Relaxed structures from a DFT study of an adatom of Br on free-standing monolayer 2H-WSe2

They can include metastable forms and reference structures, such as a clean host or a free molecule. Learned potentials proposed many of the starting structures, and made any amorphous part.

A slab (BrSe72W36, charge +2, net moment 1 μB), relaxed in r2SCAN+rVV10:
109
Lattice="19.7951 0 0 -9.8975 17.143 0 0 0 19" pbc="T T F"
Se 0.005 1.92 6.745
Se 6.6 1.904 6.744
Se 9.895 1.908 6.745
Se 16.49 1.917 6.744
Se 1.653 4.765 6.746
Se 4.948 4.764 6.744
Se 8.251 4.764 6.743
Se 11.546 4.76 6.744
Se 14.841 4.768 6.748
Se -3.299 7.618 6.745
Se -0.002 7.621 6.746
Se 3.301 7.621 6.745
Se 6.6 7.616 6.745
Se 9.895 7.619 6.744
Se 13.199 7.621 6.745
Se -4.95 10.478 6.745
Se -1.647 10.478 6.745
Se 1.65 10.475 6.746
Se 4.945 10.473 6.747
Se 11.55 10.47 6.749
Se -3.299 13.332 6.746
Se -0.002 13.335 6.746
Se 6.59 13.32 6.747
Se 9.905 13.322 6.744
Se -8.233 16.187 6.745
Se -4.945 16.193 6.746
Se -1.648 16.193 6.745
Se 1.644 16.189 6.747
Se 4.932 16.191 6.747
Se 3.302 1.907 6.756
Se 13.198 1.907 6.753
Se -1.647 4.762 6.756
Se 8.25 10.477 6.753
Se -6.597 13.336 6.756
Se 3.302 13.336 6.754
Se 8.25 16.192 6.812
W 0.073 0.042 8.428
W 6.601 -0.001 8.414
W 9.897 0.004 8.413
W 16.427 0.04 8.428
W 1.648 2.868 8.42
W 4.957 2.862 8.415
W 8.245 2.861 8.412
W 11.544 2.858 8.414
W 14.849 2.869 8.42
W 18.142 2.854 8.424
W 0.009 5.719 8.416
W 3.3 5.718 8.414
W 6.6 5.711 8.412
W 9.9 5.716 8.412
W 13.19 5.719 8.413
W 16.492 5.717 8.416
W -4.945 8.574 8.413
W -1.653 8.574 8.413
W 1.651 8.569 8.413
W 4.951 8.57 8.413
W 8.247 8.57 8.414
W 11.547 8.564 8.413
W -3.299 11.425 8.413
W 0.003 11.43 8.413
W 3.297 11.427 8.416
W 6.589 11.419 8.42
W 9.909 11.426 8.42
W 13.197 11.425 8.416
W 8.248 14.207 8.428
W -4.941 14.292 8.416
W -1.652 14.289 8.413
W 1.646 14.285 8.416
W 4.953 14.289 8.423
W 11.542 14.286 8.424
W -6.589 17.137 8.42
W 3.286 17.141 8.42
Se 8.25 16.192 9.905
Se 0.011 1.936 10.099
Se 3.31 1.911 10.081
Se 6.602 1.905 10.082
Se 9.893 1.908 10.081
Se 13.19 1.911 10.083
Se 16.483 1.933 10.1
Se -1.647 4.772 10.081
Se 1.656 4.773 10.087
Se 4.95 4.766 10.082
Se 8.251 4.764 10.08
Se 11.544 4.762 10.082
Se 14.838 4.776 10.084
Se -3.299 7.621 10.083
Se -0.002 7.624 10.081
Se 3.302 7.621 10.081
Se 6.599 7.614 10.08
Se 9.896 7.617 10.082
Se 13.199 7.621 10.081
Se -4.947 10.476 10.083
Se -1.647 10.478 10.08
Se 1.648 10.473 10.082
Se 4.94 10.467 10.085
Se 8.25 10.468 10.083
Se 11.555 10.463 10.084
Se -6.589 13.331 10.082
Se -3.296 13.33 10.081
Se -0.004 13.334 10.081
Se 3.294 13.331 10.084
Se 6.58 13.306 10.098
Se 9.915 13.309 10.1
Se -8.216 16.185 10.099
Se -4.936 16.191 10.087
Se -1.647 16.193 10.081
Se 1.636 16.188 10.085
Se 4.915 16.189 10.098
Br 8.253 16.193 12.257

A slab (BrSe72W36, charge +1), relaxed in r2SCAN+rVV10:
109
Lattice="19.7951 0 0 -9.8975 17.143 0 0 0 19" pbc="T T F"
Se 0.007 1.919 6.739
Se 3.301 1.905 6.747
Se 6.6 1.906 6.737
Se 9.897 1.906 6.736
Se 13.196 1.905 6.746
Se 16.49 1.919 6.738
Se -1.649 4.762 6.748
Se 1.653 4.767 6.74
Se 4.951 4.762 6.737
Se 8.248 4.762 6.737
Se 11.546 4.762 6.736
Se 14.844 4.768 6.739
Se -3.299 7.62 6.738
Se 0.001 7.62 6.738
Se 3.3 7.618 6.738
Se 6.6 7.617 6.736
Se 9.897 7.617 6.736
Se 13.197 7.619 6.738
Se -4.947 10.476 6.738
Se -1.649 10.476 6.739
Se 1.649 10.475 6.738
Se 4.946 10.47 6.739
Se 8.249 10.474 6.746
Se 11.551 10.47 6.739
Se -6.597 13.333 6.748
Se -3.298 13.333 6.738
Se 0 13.333 6.738
Se 3.299 13.333 6.747
Se 6.59 13.32 6.738
Se 9.908 13.32 6.738
Se -8.231 16.189 6.738
Se -4.941 16.19 6.74
Se -1.649 16.191 6.738
Se 1.643 16.19 6.739
Se 4.933 16.189 6.737
Se 8.249 16.19 6.795
W 0.066 0.037 8.418
W 6.602 0.003 8.405
W 9.895 0.003 8.404
W 16.431 0.037 8.417
W -1.649 2.854 8.414
W 1.651 2.87 8.411
W 4.954 2.86 8.406
W 8.248 2.857 8.403
W 11.543 2.86 8.405
W 14.846 2.87 8.41
W -3.303 5.718 8.407
W 0.005 5.718 8.407
W 3.304 5.715 8.405
W 6.599 5.714 8.403
W 9.898 5.714 8.403
W 13.193 5.715 8.404
W -4.948 8.571 8.404
W -1.649 8.571 8.404
W 1.65 8.571 8.404
W 4.95 8.567 8.404
W 8.249 8.566 8.405
W 11.547 8.567 8.404
W -6.597 11.422 8.407
W -3.299 11.429 8.404
W 0.001 11.429 8.404
W 3.299 11.422 8.407
W 6.588 11.421 8.41
W 9.909 11.421 8.41
W 8.249 14.21 8.417
W -8.249 14.287 8.414
W -4.942 14.288 8.407
W -1.649 14.285 8.404
W 1.644 14.288 8.407
W 4.951 14.287 8.413
W -6.586 17.137 8.411
W 3.287 17.137 8.41
Se 8.248 16.19 9.891
Se 0.013 1.934 10.086
Se 3.308 1.909 10.072
Se 6.602 1.907 10.072
Se 9.895 1.907 10.071
Se 13.189 1.909 10.071
Se 16.483 1.934 10.085
Se -1.649 4.771 10.072
Se 1.657 4.775 10.076
Se 4.953 4.764 10.072
Se 8.249 4.762 10.068
Se 11.544 4.763 10.071
Se 14.84 4.775 10.075
Se -3.299 7.623 10.072
Se 0.001 7.623 10.072
Se 3.3 7.619 10.07
Se 6.599 7.615 10.071
Se 9.898 7.615 10.071
Se 13.197 7.619 10.07
Se -4.945 10.474 10.072
Se -1.649 10.476 10.069
Se 1.647 10.474 10.072
Se 4.941 10.464 10.075
Se 8.248 10.466 10.071
Se 11.556 10.464 10.075
Se -6.59 13.328 10.072
Se -3.295 13.331 10.072
Se -0.002 13.331 10.072
Se 3.292 13.329 10.071
Se 6.58 13.307 10.085
Se 9.917 13.307 10.085
Se -8.215 16.186 10.086
Se -4.933 16.189 10.076
Se -1.649 16.191 10.07
Se 1.635 16.189 10.075
Se 4.917 16.187 10.085
Br 8.245 16.188 12.264

A slab (BrSe72W36, net moment 1 μB), relaxed in r2SCAN+rVV10:
109
Lattice="19.7951 0 0 -9.8975 17.143 0 0 0 19" pbc="T T F"
Se -0.001 1.909 6.51
Se 3.301 1.908 6.512
Se 6.598 1.904 6.516
Se 9.897 1.904 6.514
Se 13.196 1.904 6.514
Se 16.496 1.904 6.515
Se -1.65 4.763 6.514
Se 1.65 4.761 6.517
Se 4.949 4.763 6.515
Se 8.248 4.761 6.515
Se 11.547 4.761 6.515
Se 14.846 4.761 6.514
Se -3.299 7.618 6.515
Se 0.001 7.619 6.515
Se 3.3 7.619 6.516
Se 6.598 7.618 6.516
Se 9.897 7.618 6.514
Se 13.197 7.618 6.514
Se -4.946 10.474 6.513
Se -1.648 10.475 6.515
Se 1.65 10.475 6.516
Se 4.949 10.475 6.515
Se 8.247 10.474 6.515
Se 11.547 10.476 6.515
Se -6.594 13.329 6.508
Se -3.298 13.332 6.515
Se 0.001 13.332 6.515
Se 3.299 13.332 6.515
Se 6.599 13.332 6.516
Se 9.895 13.33 6.51
Se -8.248 16.19 6.514
Se -4.944 16.188 6.509
Se -1.647 16.189 6.513
Se 1.65 16.189 6.515
Se 4.947 16.189 6.514
Se 8.243 16.189 6.51
W 3.314 0.004 8.176
W 9.898 -0.001 8.179
W 13.196 0 8.179
W 19.779 0.008 8.174
W -1.649 2.86 8.179
W 1.65 2.854 8.181
W 4.948 2.859 8.18
W 8.248 2.856 8.18
W 11.547 2.856 8.179
W 14.846 2.857 8.179
W -3.3 5.714 8.179
W -0.001 5.714 8.18
W 3.3 5.714 8.181
W 6.599 5.713 8.18
W 9.897 5.714 8.18
W 13.197 5.714 8.179
W -4.949 8.571 8.179
W -1.649 8.571 8.18
W 1.65 8.57 8.181
W 4.949 8.571 8.181
W 8.249 8.571 8.18
W 11.547 8.571 8.179
W -6.594 11.428 8.177
W -3.299 11.427 8.179
W 0 11.428 8.18
W 3.3 11.428 8.181
W 6.599 11.427 8.18
W 9.895 11.428 8.179
W -4.95 14.285 8.178
W -1.648 14.285 8.179
W 1.65 14.285 8.18
W 4.948 14.285 8.18
W 8.25 14.286 8.18
W 11.55 14.269 8.175
W -3.297 17.139 8.178
W 6.596 17.14 8.179
Se -0.002 1.909 9.847
Se 3.301 1.907 9.848
Se 6.598 1.903 9.844
Se 9.897 1.904 9.845
Se 13.196 1.904 9.845
Se 16.495 1.904 9.844
Se -1.651 4.763 9.845
Se 1.65 4.761 9.845
Se 4.95 4.762 9.846
Se 8.248 4.761 9.845
Se 11.547 4.761 9.844
Se 14.846 4.761 9.845
Se -3.299 7.619 9.844
Se 0 7.619 9.846
Se 3.299 7.619 9.846
Se 6.599 7.618 9.845
Se 9.898 7.619 9.845
Se 13.197 7.619 9.844
Se -4.947 10.475 9.844
Se -1.649 10.476 9.845
Se 1.65 10.475 9.845
Se 4.949 10.476 9.846
Se 8.248 10.475 9.846
Se 11.548 10.477 9.843
Se -6.595 13.328 9.847
Se -3.299 13.333 9.844
Se 0 13.332 9.845
Se 3.299 13.333 9.846
Se 6.599 13.333 9.845
Se 9.897 13.33 9.847
Se -8.244 16.187 9.784
Se -4.943 16.189 9.847
Se -1.648 16.189 9.845
Se 1.649 16.19 9.845
Se 4.947 16.19 9.845
Se 8.242 16.189 9.846
Br -7.913 15.988 12.492

A slab (BrSe72W36, net moment 1 μB), relaxed in r2SCAN+rVV10:
109
Lattice="19.7951 0 0 -9.8975 17.143 0 0 0 19" pbc="T T F"
Se 0 1.919 6.515
Se 3.3 1.92 6.513
Se 6.599 1.917 6.514
Se 9.898 1.917 6.515
Se 13.197 1.917 6.514
Se 16.496 1.92 6.513
Se -1.649 4.776 6.515
Se 1.65 4.776 6.515
Se 4.949 4.775 6.515
Se 8.248 4.774 6.515
Se 11.547 4.774 6.515
Se 14.847 4.775 6.515
Se -3.298 7.633 6.516
Se 0 7.633 6.516
Se 3.299 7.632 6.516
Se 6.597 7.631 6.515
Se 9.898 7.632 6.516
Se 13.199 7.631 6.515
Se -4.948 10.49 6.517
Se -1.649 10.489 6.516
Se 1.65 10.489 6.516
Se 4.949 10.489 6.517
Se 8.245 10.485 6.511
Se 11.551 10.485 6.511
Se -6.594 13.345 6.512
Se -3.297 13.346 6.516
Se 0 13.346 6.516
Se 3.298 13.346 6.515
Se 6.595 13.345 6.512
Se 9.898 13.346 6.515
Se -8.247 16.209 6.509
Se -4.949 16.203 6.516
Se -1.649 16.203 6.515
Se 1.65 16.203 6.515
Se 4.949 16.203 6.516
Se 8.248 16.209 6.508
W 0 0.011 8.179
W 3.298 0.016 8.178
W 6.599 0.013 8.18
W 9.898 0.013 8.18
W 13.197 0.013 8.18
W 16.498 0.016 8.178
W -1.65 2.871 8.179
W 1.651 2.871 8.179
W 4.949 2.87 8.179
W 8.248 2.87 8.18
W 11.548 2.87 8.18
W 14.846 2.87 8.179
W -3.299 5.728 8.18
W 0 5.727 8.18
W 3.299 5.728 8.18
W 6.599 5.727 8.18
W 9.898 5.726 8.18
W 13.197 5.727 8.18
W -4.948 8.583 8.181
W -1.649 8.585 8.181
W 1.65 8.585 8.181
W 4.949 8.583 8.181
W 8.245 8.583 8.18
W 11.55 8.583 8.18
W -6.6 11.443 8.181
W -3.298 11.442 8.181
W 0 11.442 8.181
W 3.298 11.442 8.181
W 6.6 11.443 8.181
W 9.898 11.423 8.175
W -8.235 14.309 8.176
W -4.947 14.296 8.18
W -1.649 14.299 8.181
W 1.65 14.299 8.181
W 4.948 14.296 8.18
W 8.236 14.309 8.176
Se 0 1.917 9.844
Se 3.3 1.919 9.845
Se 6.598 1.918 9.845
Se 9.898 1.918 9.845
Se 13.197 1.918 9.845
Se 16.496 1.919 9.845
Se -1.649 4.775 9.845
Se 1.65 4.775 9.845
Se 4.949 4.774 9.845
Se 8.248 4.774 9.845
Se 11.547 4.774 9.845
Se 14.847 4.774 9.845
Se -3.299 7.632 9.846
Se 0 7.632 9.846
Se 3.299 7.632 9.846
Se 6.597 7.63 9.846
Se 9.898 7.631 9.845
Se 13.198 7.63 9.846
Se -4.949 10.489 9.845
Se -1.649 10.489 9.847
Se 1.65 10.489 9.847
Se 4.949 10.489 9.845
Se 8.245 10.484 9.848
Se 11.551 10.484 9.848
Se -6.595 13.347 9.848
Se -3.298 13.347 9.847
Se 0 13.347 9.846
Se 3.298 13.347 9.847
Se 6.596 13.347 9.848
Se 9.898 13.351 9.785
Se -8.245 16.209 9.847
Se -4.95 16.204 9.844
Se -1.65 16.204 9.846
Se 1.65 16.204 9.845
Se 4.95 16.204 9.844
Se 8.246 16.209 9.847
Br 9.889 13.742 12.492

A slab (BrSe72W36, charge +1), relaxed in HSE06:
109
Lattice="19.7233 0 0 -9.8616 17.0809 0 0 0 19" pbc="T T F"
Se 8.218 4.745 6.75
Se 0.007 1.911 6.759
Se 3.288 1.898 6.763
Se 6.575 1.899 6.75
Se 9.861 1.899 6.75
Se 13.148 1.898 6.763
Se 16.429 1.91 6.759
Se -1.644 4.742 6.765
Se 1.647 4.75 6.754
Se 4.932 4.745 6.75
Se 11.504 4.744 6.751
Se 14.789 4.75 6.755
Se -3.287 7.591 6.752
Se 0 7.592 6.752
Se 3.287 7.592 6.752
Se 6.575 7.59 6.751
Se 9.861 7.59 6.751
Se 13.149 7.591 6.752
Se -4.931 10.438 6.752
Se -1.644 10.438 6.753
Se 1.644 10.438 6.752
Se 4.928 10.433 6.755
Se 8.218 10.437 6.764
Se 11.508 10.433 6.755
Se -6.577 13.286 6.765
Se -3.287 13.285 6.752
Se 0 13.285 6.752
Se 3.289 13.286 6.766
Se 6.567 13.272 6.76
Se 9.869 13.272 6.759
Se -8.203 16.131 6.759
Se -4.925 16.132 6.754
Se -1.643 16.132 6.752
Se 1.638 16.132 6.755
Se 4.916 16.131 6.759
Se 8.218 16.132 6.834
W 0.07 0.04 8.44
W 6.578 0.003 8.415
W 9.859 0.003 8.415
W 16.366 0.04 8.44
W 4.936 2.85 8.416
W 8.218 2.847 8.413
W 11.5 2.85 8.417
W 18.08 2.842 8.43
W 1.645 2.861 8.424
W 14.791 2.861 8.425
W 0.005 5.698 8.419
W 3.291 5.695 8.415
W 6.575 5.693 8.413
W 9.861 5.693 8.413
W 13.145 5.695 8.415
W 16.431 5.698 8.419
W -4.93 8.541 8.415
W -1.644 8.54 8.414
W 1.643 8.541 8.415
W 4.932 8.536 8.415
W 8.218 8.534 8.417
W 11.504 8.536 8.415
W -3.288 11.387 8.415
W 0 11.387 8.415
W 3.286 11.381 8.419
W 6.563 11.379 8.425
W 9.873 11.379 8.425
W 13.15 11.381 8.419
W -4.925 14.236 8.419
W -1.644 14.233 8.415
W 1.638 14.236 8.419
W 4.934 14.236 8.431
W 8.218 14.153 8.44
W 11.502 14.236 8.431
W -6.561 17.075 8.425
W 3.274 17.075 8.425
Se 8.218 16.132 9.915
Se 0.016 1.934 10.101
Se 3.298 1.904 10.081
Se 6.579 1.9 10.078
Se 9.857 1.9 10.078
Se 13.138 1.904 10.081
Se 16.42 1.933 10.101
Se 4.935 4.747 10.078
Se 8.218 4.744 10.075
Se 11.501 4.747 10.078
Se -1.644 4.756 10.081
Se 1.651 4.76 10.084
Se 14.785 4.76 10.084
Se -3.287 7.596 10.079
Se 0 7.596 10.079
Se 3.287 7.591 10.077
Se 6.574 7.586 10.078
Se 9.862 7.586 10.078
Se 13.149 7.591 10.077
Se -4.927 10.436 10.079
Se -1.644 10.438 10.076
Se 1.64 10.436 10.079
Se 4.921 10.424 10.085
Se 8.218 10.425 10.082
Se 11.515 10.424 10.084
Se -6.565 13.279 10.081
Se -3.283 13.283 10.079
Se -0.004 13.283 10.079
Se 3.278 13.279 10.081
Se 6.552 13.253 10.101
Se 9.884 13.253 10.101
Se -8.179 16.128 10.101
Se -4.914 16.131 10.084
Se -1.644 16.132 10.077
Se 1.626 16.131 10.084
Se 4.892 16.128 10.101
Br 8.217 16.131 12.25

A slab (BrSe72W36, net moment 1 μB), relaxed in HSE06:
109
Lattice="19.7233 0 0 -9.8616 17.0809 0 0 0 19" pbc="T T F"
Se 0.002 1.898 6.483
Se 3.291 1.898 6.483
Se 6.577 1.895 6.485
Se 9.864 1.896 6.482
Se 13.152 1.896 6.482
Se 16.44 1.895 6.485
Se -1.641 4.744 6.483
Se 1.647 4.742 6.486
Se 4.934 4.744 6.483
Se 8.221 4.743 6.482
Se 11.508 4.743 6.482
Se 14.795 4.743 6.482
Se -3.284 7.59 6.483
Se 0.003 7.59 6.483
Se 3.29 7.59 6.483
Se 6.577 7.59 6.483
Se 9.865 7.589 6.482
Se 13.152 7.589 6.482
Se -4.927 10.435 6.483
Se -1.64 10.436 6.483
Se 1.647 10.436 6.483
Se 4.934 10.436 6.483
Se 8.22 10.435 6.483
Se 11.508 10.437 6.485
Se -6.57 13.281 6.482
Se -3.285 13.283 6.485
Se 0.003 13.283 6.483
Se 3.29 13.283 6.483
Se 6.578 13.283 6.485
Se 9.863 13.281 6.482
Se -8.215 16.13 6.494
Se -4.925 16.129 6.483
Se -1.64 16.129 6.483
Se 1.646 16.13 6.483
Se 4.933 16.129 6.483
Se 8.219 16.129 6.483
W 3.304 0.006 8.148
W 19.712 0.006 8.148
W -1.64 2.848 8.146
W 1.647 2.843 8.148
W 4.933 2.848 8.146
W 8.221 2.845 8.144
W 11.508 2.845 8.144
W 14.795 2.845 8.144
W -3.285 5.692 8.144
W 0.002 5.692 8.145
W 3.291 5.692 8.145
W 6.578 5.692 8.144
W 9.864 5.692 8.144
W 13.152 5.692 8.144
W -4.928 8.538 8.144
W -1.64 8.538 8.145
W 1.647 8.538 8.145
W 4.934 8.539 8.145
W 8.221 8.538 8.144
W 11.508 8.538 8.144
W -6.568 11.385 8.145
W -3.284 11.384 8.145
W 0.003 11.385 8.145
W 3.29 11.385 8.145
W 6.577 11.384 8.145
W 9.862 11.385 8.145
W -4.929 14.233 8.147
W -1.64 14.232 8.145
W 1.647 14.232 8.144
W 4.933 14.232 8.145
W 8.222 14.233 8.147
W 11.509 14.216 8.148
W -3.282 17.077 8.146
W 0.003 17.079 8.144
W 3.29 17.079 8.144
W 6.575 17.077 8.145
Se 0 1.903 9.812
Se 3.293 1.903 9.812
Se 6.578 1.896 9.806
Se 9.865 1.896 9.806
Se 13.151 1.896 9.806
Se 16.438 1.896 9.806
Se -1.642 4.745 9.807
Se 1.647 4.744 9.807
Se 4.935 4.745 9.807
Se 8.222 4.743 9.806
Se 11.508 4.743 9.805
Se 14.795 4.743 9.806
Se -3.284 7.589 9.806
Se 0.003 7.59 9.807
Se 3.29 7.59 9.807
Se 6.578 7.589 9.806
Se 9.865 7.589 9.806
Se 13.152 7.589 9.806
Se -4.926 10.434 9.807
Se -1.64 10.436 9.807
Se 1.647 10.436 9.806
Se 4.933 10.436 9.807
Se 8.219 10.434 9.807
Se 11.508 10.435 9.806
Se -6.567 13.277 9.812
Se -3.283 13.282 9.807
Se 0.003 13.283 9.807
Se 3.29 13.283 9.807
Se 6.576 13.282 9.807
Se 9.86 13.277 9.812
Se -8.215 16.13 9.763
Se -4.92 16.129 9.812
Se -1.638 16.129 9.807
Se 1.647 16.13 9.806
Se 4.931 16.13 9.807
Se 8.213 16.129 9.811
Br -8.182 16.132 12.518

A slab (BrSe72W36, charge -1), relaxed in r2SCAN+rVV10:
109
Lattice="19.7951 0 0 -9.8975 17.143 0 0 0 19" pbc="T T F"
Se 0.001 1.894 6.5
Se 3.296 1.904 6.49
Se 6.597 1.903 6.491
Se 9.898 1.903 6.49
Se 13.2 1.903 6.489
Se 16.502 1.905 6.489
Se -1.647 4.759 6.495
Se 1.647 4.758 6.496
Se 4.946 4.762 6.491
Se 8.247 4.762 6.49
Se 11.549 4.762 6.489
Se 14.85 4.762 6.491
Se -3.298 7.62 6.494
Se -0.001 7.618 6.496
Se 3.297 7.619 6.494
Se 6.596 7.62 6.49
Se 9.898 7.621 6.489
Se 13.199 7.621 6.491
Se -4.95 10.48 6.496
Se -1.651 10.477 6.496
Se 1.649 10.476 6.495
Se 4.949 10.479 6.494
Se 8.245 10.479 6.488
Se 11.55 10.48 6.488
Se -6.607 13.339 6.5
Se -3.303 13.333 6.496
Se 0 13.332 6.495
Se 3.302 13.333 6.494
Se 6.607 13.338 6.498
Se 9.899 13.343 6.491
Se -8.255 16.185 6.493
Se -4.951 16.187 6.491
Se -1.65 16.188 6.492
Se 1.651 16.188 6.491
Se 4.952 16.186 6.489
Se 8.258 16.185 6.491
W 9.897 11.436 8.145
W -6.605 17.14 8.149
W 6.606 17.138 8.146
W -1.648 2.854 8.159
W 1.65 2.853 8.16
W 4.947 2.856 8.154
W 8.248 2.857 8.153
W 11.549 2.856 8.153
W 14.85 2.856 8.153
W -3.297 5.714 8.157
W 0 5.713 8.16
W 3.298 5.713 8.157
W 6.597 5.715 8.154
W 9.898 5.715 8.152
W 13.199 5.715 8.154
W -4.948 8.573 8.157
W -1.649 8.571 8.16
W 1.649 8.571 8.159
W 4.948 8.572 8.157
W 8.247 8.573 8.152
W 11.548 8.574 8.152
W -6.601 11.431 8.159
W -3.3 11.429 8.161
W 0 11.428 8.16
W 3.299 11.429 8.159
W 6.6 11.431 8.158
W -4.952 14.286 8.161
W -1.65 14.285 8.158
W 1.651 14.285 8.157
W 4.952 14.286 8.158
W 8.259 14.291 8.17
W 11.537 14.291 8.171
W -3.3 17.141 8.154
W 0.001 17.141 8.155
W 3.302 17.141 8.153
W 9.898 17.13 8.17
Se 0 1.897 9.83
Se 3.298 1.897 9.821
Se 6.597 1.904 9.818
Se 9.899 1.905 9.818
Se 13.2 1.903 9.816
Se 16.499 1.896 9.818
Se -1.649 4.758 9.823
Se 1.65 4.758 9.823
Se 4.949 4.76 9.82
Se 8.249 4.762 9.817
Se 11.548 4.762 9.817
Se 14.848 4.759 9.819
Se -3.3 7.618 9.823
Se 0 7.618 9.824
Se 3.3 7.619 9.822
Se 6.6 7.621 9.819
Se 9.897 7.622 9.816
Se 13.195 7.621 9.819
Se -4.952 10.478 9.824
Se -1.65 10.476 9.825
Se 1.65 10.476 9.824
Se 4.951 10.478 9.822
Se 8.254 10.481 9.818
Se 11.54 10.482 9.818
Se -6.605 13.337 9.831
Se -3.302 13.335 9.825
Se 0.001 13.334 9.823
Se 3.303 13.335 9.822
Se 6.605 13.336 9.829
Se 9.897 13.334 9.845
Se -8.249 16.189 9.846
Se -4.956 16.193 9.82
Se -1.651 16.191 9.821
Se 1.653 16.191 9.82
Se 4.958 16.192 9.818
Se 8.25 16.188 9.844
Br 9.884 15.23 12.512

A slab (BrSe72W36, charge -1), relaxed in r2SCAN+rVV10:
109
Lattice="19.7951 0 0 -9.8975 17.143 0 0 0 19" pbc="T T F"
Se 0.001 1.9 6.438
Se 3.297 1.904 6.449
Se 16.5 1.904 6.449
Se -6.597 13.335 6.448
Se 6.598 13.335 6.449
Se 9.897 13.337 6.446
Se -8.251 16.194 6.436
Se 4.951 16.19 6.45
Se 8.253 16.194 6.436
Se 6.599 1.904 6.454
Se 9.898 1.904 6.459
Se 13.198 1.904 6.454
Se -1.648 4.761 6.451
Se 1.649 4.76 6.453
Se 4.948 4.762 6.455
Se 8.248 4.762 6.459
Se 11.548 4.762 6.458
Se 14.848 4.763 6.454
Se -3.297 7.62 6.458
Se 0 7.62 6.458
Se 3.297 7.619 6.459
Se 6.596 7.619 6.458
Se 9.897 7.62 6.458
Se 13.199 7.62 6.457
Se -4.946 10.477 6.457
Se -1.648 10.477 6.461
Se 1.648 10.476 6.461
Se 4.946 10.477 6.458
Se 8.246 10.477 6.452
Se 11.548 10.477 6.452
Se -3.296 13.333 6.456
Se 0.001 13.332 6.461
Se 3.297 13.332 6.456
Se -4.949 16.191 6.45
Se -1.648 16.189 6.458
Se 1.65 16.189 6.458
W 0 -0.001 8.114
W 6.597 -0.001 8.118
W 9.899 -0.001 8.123
W 13.201 0 8.118
W -1.639 2.852 8.11
W 1.64 2.85 8.111
W 4.947 2.855 8.115
W 8.247 2.856 8.122
W 11.55 2.856 8.121
W 14.85 2.856 8.114
W -3.297 5.713 8.118
W 0 5.713 8.118
W 3.297 5.712 8.12
W 6.596 5.714 8.122
W 9.898 5.715 8.123
W 13.199 5.715 8.121
W -4.947 8.573 8.122
W -1.649 8.571 8.124
W 1.648 8.571 8.124
W 4.947 8.572 8.123
W 8.247 8.574 8.12
W 11.548 8.574 8.12
W -6.599 11.432 8.116
W -3.299 11.43 8.123
W 0 11.429 8.126
W 3.298 11.43 8.124
W 6.599 11.432 8.117
W 9.897 11.432 8.112
W -8.247 14.297 8.107
W -4.949 14.286 8.115
W -1.649 14.285 8.123
W 1.651 14.285 8.124
W 4.95 14.286 8.115
W 8.248 14.298 8.107
W -6.608 17.137 8.109
W 6.61 17.137 8.108
Se 0 1.889 9.794
Se 3.29 1.898 9.779
Se 6.593 1.903 9.784
Se 9.899 1.905 9.786
Se 13.205 1.904 9.783
Se 16.507 1.898 9.778
Se -1.646 4.752 9.781
Se 1.646 4.751 9.781
Se 4.945 4.756 9.784
Se 8.247 4.761 9.786
Se 11.55 4.762 9.786
Se 14.851 4.757 9.782
Se -3.298 7.616 9.786
Se 0 7.614 9.787
Se 3.298 7.615 9.787
Se 6.598 7.62 9.786
Se 9.898 7.622 9.785
Se 13.197 7.621 9.785
Se -4.952 10.48 9.785
Se -1.651 10.476 9.789
Se 1.651 10.476 9.79
Se 4.952 10.48 9.785
Se 8.25 10.483 9.781
Se 11.545 10.484 9.78
Se -6.605 13.342 9.778
Se -3.303 13.337 9.786
Se 0.001 13.335 9.789
Se 3.304 13.336 9.786
Se 6.606 13.342 9.779
Se 9.898 13.346 9.775
Se -8.259 16.197 9.791
Se -4.959 16.192 9.779
Se -1.653 16.192 9.786
Se 1.655 16.192 9.786
Se 4.961 16.192 9.779
Se 8.261 16.197 9.791
Br 9.9 17.096 12.564
